Crystal record: CsNaHI (P4mm)

This crystal was derived from KNaHI (P4mm; itself a randomly generated crystal) by replacing K by Cs.

PBE: plane-wave DFT (VASP), gave the structure
G0W0@PBE: many-body GW (ABINIT), at the PBE geometry
SevenNet-l3i5+D3(BJ): machine-learned potential, relaxed for itself

Computing times, on virtual CPUs of a shared server
Method | k-points | One run
PBE (VASP) | 7×7×4 | not given
r2SCAN (GPAW) | 7×7×4 | 74 s on 2 CPUs
HSE06@PBE (GPAW) | 4×4×2 | 30 s on 2 CPUs
G0W0@PBE (ABINIT) | 3×3×2 | not given
SevenNet-l3i5+D3(BJ) | n/a | 1 s on 1 CPU
One run is the wall time to compute the 4-atom cell from scratch, at fixed geometry with those k-points, plus any analysis of its bands, orbitals and charges, which differs between methods.

A machine-learned potential finds that this structure, once disturbed, distorts and gains at least 10 meV per atom. The G0W0@PBE k-mesh misses a band edge, which was reached by a step of 0.15 eV along the PBE bands. Spin-orbit coupling is left out of the properties listed below, though the crystal holds I. The formation energy's elemental references include the I2 molecule.

Property | Method and value
Band gap (eV) | PBE gives 3.06, G0W0@PBE gives 5.06
Formation energy (eV/atom) | PBE gives −0.801, SevenNet-l3i5+D3(BJ) gives −0.869
Volume per atom (Å³) | PBE gives 38.14, SevenNet-l3i5+D3(BJ) gives 35.56
Mean static permittivity | PBE gives 7.8
Harmonic-mean electron mass (m_e) | PBE gives 0.467
Long-wavelength refractive index | PBE gives 1.68

In PBE the gap is indirect; the valence edge is mainly H s; the conduction edge is mainly Na s and I s. RevPBE in the program Quantum ESPRESSO disagrees on the volume per atom, giving 41.05 Å³.

At 0 K, PBE finds almost no stiffness against one strain.

data_CsNaHI
_symmetry_space_group_name_H-M 'P4mm'
_symmetry_Int_Tables_number 99
_cell_length_a 4.428
_cell_length_b 4.428
_cell_length_c 7.78
_cell_angle_alpha 90
_cell_angle_beta 90
_cell_angle_gamma 90
loop_
_atom_site_label
_atom_site_fract_x
_atom_site_fract_y
_atom_site_fract_z
H1 0 0 0.0958
Na1 0 0 0.377
Cs1 0.5 0.5 0.9965
I1 0.5 0.5 0.4975